Relaxed crystal structures

Y3MoN5 (I4/mcm), relaxed in r2SCAN:
{"group": "I4/mcm", "cell": {"a": 6.55, "c": 11.301}, "sites": [["Y", "4a", 0, 0, 0.25], ["Y", "8h", 0.179, 0.679, 0], ["Mo", "4b", 0, 0.5, 0.25], ["N", "4c", 0, 0, 0], ["N", "16l", 0.156, 0.656, 0.3506]]}

Y3MoN5 (P4/nmm), relaxed in r2SCAN:
{"group": "P4/nmm", "origin": 2, "cell": {"a": 7.242, "c": 5.26}, "sites": [["Y", "2c", 0.25, 0.25, 0.4435], ["Y", "4d", 0, 0, 0], ["Mo", "2b", 0.75, 0.25, 0.5], ["N", "2c", 0.25, 0.25, 0.8661], ["N", "8i", 0.25, 0.5505, 0.2814]]}

La3MoN5 (P4/ncc), no spin, relaxed in r2SCAN:
{"group": "P4/ncc", "origin": 2, "cell": {"a": 7.038, "c": 11.642}, "sites": [["La", "4c", 0.25, 0.25, 0.0031], ["La", "8f", 0.066, 0.934, 0.25], ["Mo", "4b", 0.75, 0.25, 0], ["N", "4c", 0.25, 0.25, 0.2086], ["N", "16g", 0.4236, 0.8628, 0.0982]]}

Y3MoN5 (Pnma), relaxed in r2SCAN:
{"group": "Pnma", "cell": {"a": 5.714, "b": 7.415, "c": 12.937}, "sites": [["Y", "4c", 0.2631, 0.25, 0.0942], ["Y", "8d", 0.2407, 0.028, 0.3225], ["Mo", "4c", 0.2854, 0.25, 0.5832], ["N", "4c", 0.0069, 0.25, 0.2287], ["N", "4c", 0.6174, 0.25, 0.5834], ["N", "4c", 0.1788, 0.25, 0.4492], ["N", "8d", 0.1746, 0.0485, 0.6507]]}

Y3CrN5 (P4/nmm), no spin, relaxed in r2SCAN:
{"group": "P4/nmm", "origin": 2, "cell": {"a": 7.114, "c": 5.129}, "sites": [["Y", "2c", 0.25, 0.25, 0.4522], ["Y", "4d", 0, 0, 0], ["Cr", "2b", 0.75, 0.25, 0.5], ["N", "2c", 0.25, 0.25, 0.8851], ["N", "8i", 0.25, 0.5583, 0.2938]]}

Y3CrN5 (Pnma), no spin, relaxed in r2SCAN:
{"group": "Pnma", "cell": {"a": 5.556, "b": 7.286, "c": 12.686}, "sites": [["Y", "4c", 0.2614, 0.25, 0.0931], ["Y", "8d", 0.2476, 0.0213, 0.3254], ["Cr", "4c", 0.2939, 0.25, 0.5831], ["N", "4c", 0.0047, 0.25, 0.2339], ["N", "4c", 0.6143, 0.25, 0.5833], ["N", "4c", 0.1937, 0.25, 0.4549], ["N", "8d", 0.1915, 0.0574, 0.6476]]}

Y3MoN5 (Pnma), relaxed in r2SCAN:
{"group": "Pnma", "cell": {"a": 5.763, "b": 7.517, "c": 12.975}, "sites": [["Y", "4c", 0.3037, 0.25, 0.1013], ["Y", "8d", 0.302, 0.032, 0.3234], ["Mo", "4c", 0.3332, 0.25, 0.5801], ["N", "4c", 0.0333, 0.25, 0.2455], ["N", "4c", 0.6562, 0.25, 0.5756], ["N", "4c", 0.2069, 0.25, 0.4479], ["N", "8d", 0.2656, 0.0459, 0.6528]]}

Y3MoN5 (P63mc), relaxed in r2SCAN:
{"group": "P6_3mc", "cell": {"a": 7.519, "c": 5.565}, "sites": [["Y", "6c", 0.1478, 0.8522, 0], ["Mo", "2b", "1/3", "2/3", 0.4573], ["N", "2a", 0, 0, 0.2575], ["N", "2b", "1/3", "2/3", 0.1223], ["N", "6c", 0.1985, 0.8015, 0.5633]]}

Y3MoN5 (Pbcn), relaxed in r2SCAN:
{"group": "Pbcn", "cell": {"a": 5.643, "b": 14.966, "c": 12.967}, "sites": [["Y", "8d", 0.2394, 0.0117, 0.3253], ["Y", "8d", 0.2611, 0.2374, 0.325], ["Y", "8d", 0.2395, 0.125, 0.1036], ["Mo", "8d", 0.2038, 0.3748, 0.0842], ["N", "4c", 0, 0.139, 0.25], ["N", "4c", 0.5, 0.1118, 0.25], ["N", "8d", 0.2994, 0.3749, 0.9485], ["N", "8d", 0.3166, 0.2733, 0.1486], ["N", "8d", 0.8699, 0.3752, 0.0867], ["N", "8d", 0.3153, 0.4755, 0.1506]]}

Y3MoN5 (P21/m), relaxed in r2SCAN:
{"group": "P2_1/m", "cell": {"a": 11.578, "b": 6.792, "c": 14.915, "beta": 113.45}, "sites": [["Y", "2a", 0, 0, 0], ["Y", "2e", 0.2694, 0.25, 0.989], ["Y", "4f", 0.592, 0.0007, 0.1976], ["Y", "2e", 0.3238, 0.75, 0.1878], ["Y", "2e", 0.8753, 0.25, 0.187], ["Y", "2e", 0.1296, 0.25, 0.4005], ["Y", "4f", 0.369, -0.0052, 0.3974], ["Y", "2e", 0.6205, 0.25, 0.4004], ["Y", "4f", 0.8755, -0.0039, 0.3963], ["Mo", "2e", 0.6045, 0.25, 0.0266], ["Mo", "2e", 0.185, 0.25, 0.1684], ["Mo", "2e", 0.0397, 0.75, 0.2477], ["Mo", "2e", 0.627, 0.75, 0.3909], ["N", "2e", 0.9688, 0.75, 0.1086], ["N", "2e", 0.4624, 0.75, 0.1099], ["N", "2e", 0.4888, 0.25, 0.0838], ["N", "2e", 0.0094, 0.25, 0.1074], ["N", "4f", 0.2184, 0.0393, 0.1036], ["N", "4f", 0.7059, 0.0403, 0.0889], ["N", "2e", 0.2477, 0.25, 0.304], ["N", "2e", 0.2172, 0.75, 0.295], ["N", "4f", 0.987, 0.5192, 0.2924], ["N", "2e", 0.7147, 0.75, 0.3077], ["N", "4f", 0.4968, 0.5379, 0.3098], ["N", "2e", 0.7356, 0.25, 0.299], ["N", "2e", 0.4935, 0.75, 0.5041], ["N", "4f", 0.7263, 0.5416, 0.4829], ["N", "2e", 0.0072, 0.25, 0.4854]]}

Y3MoN5 (Pbcm), relaxed in r2SCAN:
{"group": "Pbcm", "cell": {"a": 5.563, "b": 15.922, "c": 6.54}, "sites": [["Y", "4a", 0, 0, 0], ["Y", "4d", 0.9516, 0.1919, 0.25], ["Y", "4d", 0.5389, 0.1628, 0.75], ["Mo", "4d", 0.4244, 0.0734, 0.25], ["N", "4d", 0.7647, 0.0657, 0.25], ["N", "4d", 0.279, 0.9671, 0.25], ["N", "8e", 0.2687, 0.1212, 0.029], ["N", "4c", 0.7345, 0.25, 0]]}

Y3MoN5 (P21/c), relaxed in r2SCAN:
{"group": "P2_1/c", "cell": {"a": 7.484, "b": 12.883, "c": 5.77, "beta": 91.76}, "sites": [["Y", "4e", 0.252, 0.0997, 0.7149], ["Y", "4e", 0.0294, 0.3249, 0.6943], ["Y", "4e", 0.4722, 0.3238, 0.7576], ["Mo", "4e", 0.2529, 0.5812, 0.6944], ["N", "4e", 0.257, 0.235, 0.985], ["N", "4e", 0.2651, 0.5763, 0.3696], ["N", "4e", 0.2389, 0.4485, 0.8158], ["N", "4e", 0.0449, 0.6533, 0.7401], ["N", "4e", 0.4459, 0.6519, 0.8225]]}

Y3MoN5 (P-1), relaxed in r2SCAN:
{"group": "P-1", "cell": {"a": 11.479, "b": 6.81, "c": 14.114, "alpha": 82.59, "beta": 78.16, "gamma": 89.26}, "sites": [["Y", "1a", 0, 0, 0], ["Y", "1c", 0, 0.5, 0], ["Y", "2i", 0.2793, 0.2553, 0.9896], ["Y", "2i", 0.4418, 0.9415, 0.2018], ["Y", "2i", 0.452, 0.4502, 0.1982], ["Y", "2i", 0.179, 0.7037, 0.1841], ["Y", "2i", 0.7322, 0.1936, 0.1875], ["Y", "2i", 0.8184, 0.1483, 0.4025], ["Y", "2i", 0.0614, 0.8953, 0.3921], ["Y", "2i", 0.0589, 0.3974, 0.4018], ["Y", "2i", 0.3109, 0.1405, 0.4023], ["Y", "2i", 0.5704, 0.8908, 0.3949], ["Y", "2i", 0.575, 0.4079, 0.3952], ["Mo", "2i", 0.5836, 0.241, 0.0262], ["Mo", "2i", 0.0557, 0.209, 0.1682], ["Mo", "2i", 0.8511, 0.6842, 0.2465], ["Mo", "2i", 0.3049, 0.6192, 0.3943], ["N", "2i", 0.8862, 0.7244, 0.1073], ["N", "2i", 0.3799, 0.7187, 0.1107], ["N", "2i", 0.4247, 0.2292, 0.0856], ["N", "2i", 0.9274, 0.224, 0.106], ["N", "2i", 0.1398, 0.0122, 0.1052], ["N", "2i", 0.1399, 0.4344, 0.1038], ["N", "2i", 0.6403, 0.0152, 0.0872], ["N", "2i", 0.6386, 0.4335, 0.0886], ["N", "2i", 0.012, 0.1799, 0.3029], ["N", "2i", 0.9945, 0.6684, 0.2911], ["N", "2i", 0.7661, 0.4423, 0.29], ["N", "2i", 0.7651, 0.9049, 0.2938], ["N", "2i", 0.48, 0.6677, 0.3104], ["N", "2i", 0.2596, 0.4521, 0.3147], ["N", "2i", 0.2642, 0.8805, 0.3128], ["N", "2i", 0.5113, 0.1677, 0.298], ["N", "2i", 0.1379, 0.6323, 0.4842], ["N", "2i", 0.3755, 0.4153, 0.4815], ["N", "2i", 0.3735, 0.8861, 0.5092], ["N", "2i", 0.12, 0.1067, 0.4895]]}

Y3MoN5 (C2/m), relaxed in r2SCAN:
{"group": "C2/m", "cell": {"a": 29.653, "b": 6.751, "c": 11.561, "beta": 112.79}, "sites": [["Y", "4f", 0.25, 0.25, 0.5], ["Y", "4i", 0.254, 0.5, 0.228], ["Y", "8j", 0.1502, 0.2482, 0.9059], ["Y", "4i", 0.1558, 0, 0.1742], ["Y", "4i", 0.1564, 0.5, 0.6312], ["Y", "4i", 0.0526, 0.5, 0.3811], ["Y", "8j", 0.0509, 0.2394, 0.1351], ["Y", "4i", 0.0547, 0.5, 0.8958], ["Y", "8j", 0.0503, 0.2354, 0.6274], ["Mo", "4i", 0.2369, 0.5, 0.8976], ["Mo", "4i", 0.1649, 0.5, 0.3183], ["Mo", "4i", 0.1255, 0, 0.4611], ["Mo", "4i", 0.0492, 0, 0.8699], ["N", "4i", 0.195, 0, 0.5318], ["N", "4i", 0.195, 0, 0.0362], ["N", "4i", 0.2071, 0.5, 0.0116], ["N", "4i", 0.196, 0.5, 0.4922], ["N", "8j", 0.1975, 0.2899, 0.2835], ["N", "8j", 0.2063, 0.289, 0.796], ["N", "4i", 0.096, 0.5, 0.2567], ["N", "4i", 0.1034, 0, 0.2865], ["N", "8j", 0.103, 0.2384, 0.5114], ["N", "4i", 0.0933, 0, 0.7851], ["N", "8j", 0.0953, 0.2109, 0.0069], ["N", "4i", 0.1024, 0.5, 0.767], ["N", "8j", 0.0093, 0.2298, 0.775], ["N", "2a", 0, 0, 0], ["N", "2b", 0, 0.5, 0], ["N", "2c", 0, 0, 0.5], ["N", "2d", 0, 0.5, 0.5]]}

Y2MoN4 (Pnma), relaxed in r2SCAN:
{"group": "Pbnm", "cell": {"a": 5.441, "b": 11.436, "c": 6.893}, "sites": [["Y", "4a", 0, 0, 0], ["Y", "4c", 0.9917, 0.2788, 0.25], ["Mo", "4c", 0.4317, 0.0967, 0.25], ["N", "4c", 0.7764, 0.0927, 0.25], ["N", "4c", 0.2217, 0.4513, 0.25], ["N", "8d", 0.2762, 0.1652, 0.04]]}

Y3MoN5 (Pnma), relaxed in HSE06:
{"group": "Pnma", "cell": {"a": 5.702, "b": 7.397, "c": 12.885}, "sites": [["Y", "4c", 0.2632, 0.25, 0.0951], ["Y", "8d", 0.2403, 0.0285, 0.3225], ["Mo", "4c", 0.2859, 0.25, 0.5832], ["N", "4c", 0.0059, 0.25, 0.2293], ["N", "4c", 0.6158, 0.25, 0.583], ["N", "4c", 0.1785, 0.25, 0.4497], ["N", "8d", 0.1758, 0.0492, 0.6505]]}

Y3MoN5 (P21/m), relaxed in HSE06:
{"group": "P2_1/m", "cell": {"a": 11.551, "b": 6.772, "c": 14.869, "beta": 113.51}, "sites": [["Y", "2a", 0, 0, 0], ["Y", "2e", 0.2695, 0.25, 0.9895], ["Y", "4f", 0.5919, 0.0009, 0.1974], ["Y", "2e", 0.3248, 0.75, 0.1885], ["Y", "2e", 0.8754, 0.25, 0.1868], ["Y", "2e", 0.1301, 0.25, 0.4006], ["Y", "4f", 0.3696, -0.0051, 0.3974], ["Y", "2e", 0.6204, 0.25, 0.4003], ["Y", "4f", 0.8758, -0.0037, 0.3962], ["Mo", "2e", 0.6045, 0.25, 0.0267], ["Mo", "2e", 0.1848, 0.25, 0.1683], ["Mo", "2e", 0.0399, 0.75, 0.2477], ["Mo", "2e", 0.6281, 0.75, 0.3909], ["N", "2e", 0.969, 0.75, 0.1091], ["N", "2e", 0.4624, 0.75, 0.1095], ["N", "2e", 0.4895, 0.25, 0.0838], ["N", "2e", 0.0099, 0.25, 0.1073], ["N", "4f", 0.2183, 0.0404, 0.104], ["N", "4f", 0.7055, 0.0412, 0.0884], ["N", "2e", 0.2477, 0.25, 0.3036], ["N", "2e", 0.2166, 0.75, 0.2947], ["N", "4f", 0.9872, 0.5203, 0.2921], ["N", "2e", 0.7145, 0.75, 0.3081], ["N", "4f", 0.4971, 0.5389, 0.3098], ["N", "2e", 0.7357, 0.25, 0.299], ["N", "2e", 0.4931, 0.75, 0.5043], ["N", "4f", 0.7255, 0.5428, 0.4823], ["N", "2e", 0.0074, 0.25, 0.4851]]}
